Relaxed surfaces of LiPd6In8 (Pm-3m)

Miller indices refer to the conventional cell with roughly a = 6.4 Å. A slab's termination, or an adsorbate's site, needn't be the most stable one. Unless it was free, the lattice is the bulk crystal's, which may come from another functional.

A (110) slab (24 In, 3 Li and 18 Pd atoms), relaxed in r2SCAN with the first 15 atoms held:
45
Lattice="6.5089 0 0 0 9.205 0 0 0 25.9041" pbc="T T F"
Pd 0 0 11.772
In 1.668 2.243 11.772
In 4.841 2.243 11.772
Li 0 4.602 11.772
Pd 3.254 4.602 11.772
In 1.668 6.962 11.772
In 4.841 6.962 11.772
In 1.668 0 14.016
In 4.841 0 14.016
Pd 0 2.301 14.074
Pd 3.254 2.301 14.074
In 1.668 4.602 14.132
In 4.841 4.602 14.132
Pd 0 6.904 14.074
Pd 3.254 6.904 14.074
Li 0 0 6.23
In 1.641 2.347 7.078
In 4.868 2.347 7.078
In 1.641 6.858 7.078
In 4.868 6.858 7.078
Pd 3.254 0 7.207
Pd 0 4.602 7.252
In 1.708 4.602 9.343
In 4.801 4.602 9.343
In 1.573 0 9.371
In 4.936 0 9.371
Pd 3.254 2.265 9.482
Pd 3.254 6.94 9.482
Pd 0 2.382 9.625
Pd 0 6.823 9.625
Pd 3.254 0 16.296
Pd 0 4.602 16.336
In 1.688 2.371 16.388
In 4.821 2.371 16.388
In 1.688 6.834 16.388
In 4.821 6.834 16.388
Li 0 0 16.482
Pd 0 2.255 18.508
Pd 0 6.95 18.508
Pd 3.254 2.296 18.616
Pd 3.254 6.909 18.616
In 1.647 4.602 18.805
In 4.862 4.602 18.805
In 1.652 0 18.923
In 4.856 0 18.923

A (110) slab (24 In, 3 Li and 18 Pd atoms), relaxed in r2SCAN with the first 23 atoms held:
45
Lattice="6.5089 0 0 0 9.205 0 0 0 28.1475" pbc="T T F"
Pd 0 2.301 11.83
Pd 3.254 2.301 11.83
In 1.668 4.602 11.772
In 4.841 4.602 11.772
Pd 0 6.904 11.83
Pd 3.254 6.904 11.83
In 1.668 0 11.888
In 4.841 0 11.888
Pd 0 0 14.132
In 1.668 2.243 14.132
In 4.841 2.243 14.132
Li 0 4.602 14.132
Pd 3.254 4.602 14.132
In 1.668 6.962 14.132
In 4.841 6.962 14.132
In 1.668 0 16.375
In 4.841 0 16.375
Pd 0 2.301 16.433
Pd 3.254 2.301 16.433
Pd 0 6.904 16.433
Pd 3.254 6.904 16.433
In 1.668 4.602 16.491
In 4.841 4.602 16.491
In 1.724 4.602 6.997
Li 4.932 0 7.236
In 4.829 4.602 7.193
In 1.474 0 7.277
Pd 0.1 2.459 7.414
Pd 0.1 6.746 7.414
Pd 3.188 2.306 7.453
Pd 3.188 6.899 7.453
In 4.931 2.183 9.494
In 4.931 7.022 9.494
Pd 3.231 0 9.568
In 1.629 2.312 9.6
Pd 6.481 4.602 9.615
In 1.629 6.893 9.6
Pd 3.247 0 18.647
Pd 6.484 4.602 18.64
In 1.575 2.189 18.846
In 4.955 2.16 18.845
In 1.575 7.016 18.846
In 4.955 7.045 18.845
In 3.286 4.602 19.415
Li 0.044 0 19.981

A (221) slab (40 In, 5 Li and 30 Pd atoms), relaxed in r2SCAN with the first 26 atoms held:
75
Lattice="9.205 0 0 4.6025 13.8075 0 0 0 25.2427" pbc="T T F"
Pd 4.602 3.068 11.008
Li 9.205 3.068 11.008
Pd 6.904 9.972 11.008
Pd 11.506 9.972 11.008
In 9.205 11.564 11.509
In 2.359 4.641 11.564
In 6.846 4.641 11.564
In 4.602 11.526 11.618
Pd 9.205 6.137 12.093
Pd 6.904 13.04 12.093
Pd 11.506 13.04 12.093
In 4.602 0.748 12.567
In 6.846 7.632 12.621
In 11.564 7.632 12.621
In 9.205 0.709 12.676
Pd 2.301 2.301 13.177
Pd 6.904 2.301 13.177
Pd 4.602 9.205 13.177
Li 9.205 9.205 13.177
In 4.602 3.893 13.679
In 6.846 10.778 13.733
In 11.564 10.778 13.733
In 9.205 3.855 13.788
Pd 2.301 5.37 14.262
Pd 6.904 5.37 14.262
Pd 9.205 12.273 14.262
Li 4.602 10.397 6.987
In 4.602 13.341 7.089
Pd 2.3 0.886 7.963
Pd 6.905 0.886 7.963
In 4.602 2.479 8.048
In 9.205 13.24 7.977
In 9.205 2.429 8.107
Pd 4.602 7.865 8.052
In 7.002 9.089 8.192
In 11.408 9.089 8.192
Pd 2.263 3.767 9.02
Pd 6.942 3.767 9.02
Pd 9.205 10.68 8.962
In 4.602 5.357 9.13
In 9.205 5.42 9.137
In 6.647 12.083 9.098
In 11.763 12.083 9.098
Pd 2.332 6.82 9.879
Pd 6.873 6.82 9.879
Pd 9.205 0.055 10.077
In 9.205 8.322 10.313
In 2.387 1.463 10.501
In 6.818 1.463 10.501
In 4.602 8.411 10.565
In 6.885 13.768 14.684
In 11.525 13.768 14.684
In 9.205 6.816 14.86
In 4.602 6.996 14.908
Pd 6.98 8.51 15.165
Pd 11.43 8.51 15.165
Pd 9.205 1.566 15.364
Li 4.602 1.662 15.862
In 9.205 10.055 16.015
In 2.185 3.149 16.117
In 7.02 3.149 16.117
In 4.602 9.921 16.137
Pd 4.602 4.71 16.323
Pd 6.897 11.536 16.421
Pd 11.513 11.536 16.421
In 4.602 12.993 16.998
Pd 2.307 0.635 17.147
Pd 6.898 0.635 17.147
In 2.268 6.121 17.055
In 6.937 6.121 17.055
In 9.205 12.973 17.269
Pd 9.205 7.669 17.362
In 6.988 9.204 18.055
In 11.422 9.204 18.055
Li 4.602 7.328 18.285

A (321) slab (48 In, 6 Li and 36 Pd atoms), relaxed in r2SCAN with the first 30 atoms held:
90
Lattice="11.2738 0 0 3.7579 14.0608 0 0 0 24.017" pbc="T T F"
In 6.553 4.971 10.649
Pd 3.758 5.022 10.693
Pd 9.395 5.022 10.693
In 12.237 5.072 10.737
In 8.384 12.052 10.693
Li 11.274 12.052 10.693
In 14.163 12.052 10.693
In 4.721 2.523 11.497
In 6.553 9.604 11.541
Pd 1.879 2.511 11.563
Pd 7.516 2.511 11.563
In 10.311 2.498 11.628
Pd 3.758 9.541 11.563
Pd 9.395 9.541 11.563
In 12.237 9.478 11.585
Pd 0 0 12.432
Pd 5.637 0 12.432
In 4.627 7.03 12.432
Li 7.516 7.03 12.432
In 10.405 7.03 12.432
In 6.553 14.01 12.389
In 8.479 0.05 12.476
In 4.721 11.563 13.237
Pd 5.637 4.52 13.302
In 8.479 4.456 13.324
Pd 11.274 4.52 13.302
In 2.795 4.583 13.28
Pd 7.516 11.55 13.302
Pd 13.153 11.55 13.302
In 10.311 11.537 13.368
Li 3.729 7.976 6.681
In 10.412 0.736 7.137
In 4.825 0.797 7.154
In 12.259 7.947 7.268
In 6.7 7.976 7.251
Pd 7.616 0.726 7.465
Pd 1.933 0.838 7.536
In 12.307 12.323 7.817
In 4.792 5.513 8.004
In 10.348 5.619 7.979
In 6.623 12.403 7.958
Pd 7.591 5.563 8.247
Pd 3.844 12.464 8.212
Pd 1.931 5.513 8.257
Pd 9.531 12.51 8.318
Li 11.502 3.045 8.539
In 10.353 9.94 8.635
In 3.053 3.026 8.709
In 8.383 3.007 8.703
In 4.771 9.962 8.77
Pd 7.593 10.074 8.964
Pd 13.233 10.067 9.011
In 8.569 7.589 9.731
In 2.928 7.552 9.782
In 0.943 0.436 9.911
Pd 3.779 0.534 9.881
Pd 9.399 0.545 9.937
In 6.563 0.583 9.866
Pd 11.323 7.589 9.9
Pd 5.762 7.535 10.038
Pd 5.694 8.96 14.017
In 0.866 1.979 14.083
In 6.638 2.007 14.061
In 2.842 9.023 14.099
Pd 11.298 9.003 14.111
Li 3.813 1.977 14.202
In 8.506 9.1 14.162
Pd 9.294 6.488 14.979
Pd 11.219 13.556 15.015
Pd 3.671 6.484 15.091
Pd 5.609 13.507 15.054
In 14.084 13.523 15.156
In 6.497 6.48 15.262
In 12.169 6.504 15.319
In 8.479 13.361 15.31
Pd 1.843 3.93 15.705
Pd 7.446 3.984 15.771
In 6.5 11.059 15.976
In 12.03 11.16 16.012
In 4.623 4.114 16.135
In 10.282 4.092 16.067
Pd 5.56 1.614 16.414
In 8.499 1.578 16.526
Pd 11.277 1.614 16.528
Pd 7.461 8.632 16.515
Pd 13.113 8.79 16.503
In 2.764 1.517 16.784
In 4.595 8.542 16.759
In 10.21 8.6 16.799
Li 3.64 11.291 16.876

A (210) slab (32 In, 4 Li and 24 Pd atoms), relaxed in r2SCAN with the first 23 atoms held:
60
Lattice="6.5089 0 0 0 14.5544 0 0 0 25.9835" pbc="T T F"
In 1.668 2.165 10.863
In 4.841 2.165 10.863
Pd 0 4.366 11.536
Pd 3.254 4.366 11.536
Li 0 11.643 11.536
Pd 3.254 11.643 11.536
In 1.668 6.568 12.209
In 4.841 6.568 12.209
In 1.668 13.882 12.282
In 4.841 13.882 12.282
Pd 0 1.455 12.992
Pd 0 8.733 12.992
Pd 3.254 8.733 12.992
In 1.668 3.584 13.701
In 4.841 3.584 13.701
In 1.668 10.897 13.774
In 4.841 10.897 13.774
Li 0 5.822 14.447
Pd 3.254 5.822 14.447
Pd 0 13.099 14.447
Pd 3.254 13.099 14.447
In 1.668 0.746 15.12
In 4.841 0.746 15.12
Pd 0 13.533 7.457
Li 0 3.329 7.679
In 1.687 0.939 7.903
In 4.822 0.939 7.903
In 1.648 8.066 7.929
In 4.861 8.066 7.929
Pd 3.254 10.13 8.746
Pd 3.254 2.997 8.768
Pd 0 10.221 8.839
In 1.694 12.366 9.128
In 4.815 12.366 9.128
In 1.678 5.2 9.242
In 4.83 5.2 9.242
Pd 0 7.231 10.129
Pd 3.254 14.479 10.07
Pd 0 14.508 10.247
In 1.67 9.39 10.821
In 4.838 9.39 10.821
In 1.696 8.052 15.182
In 4.813 8.052 15.182
Pd 0 3.001 15.776
Pd 0 10.131 15.759
Pd 3.254 2.937 16.068
In 1.608 12.372 16.673
In 4.901 12.372 16.673
In 1.612 5.009 16.887
In 4.897 5.009 16.887
Pd 0 7.223 17.142
Pd 3.254 7.165 17.224
Pd 3.254 14.494 17.233
In 1.5 1.88 18.03
In 5.009 1.88 18.03
In 1.688 9.167 18.228
In 4.821 9.167 18.228
Pd 0 11.206 18.456
Pd 3.254 11.36 18.514
Li 0 13.906 18.863
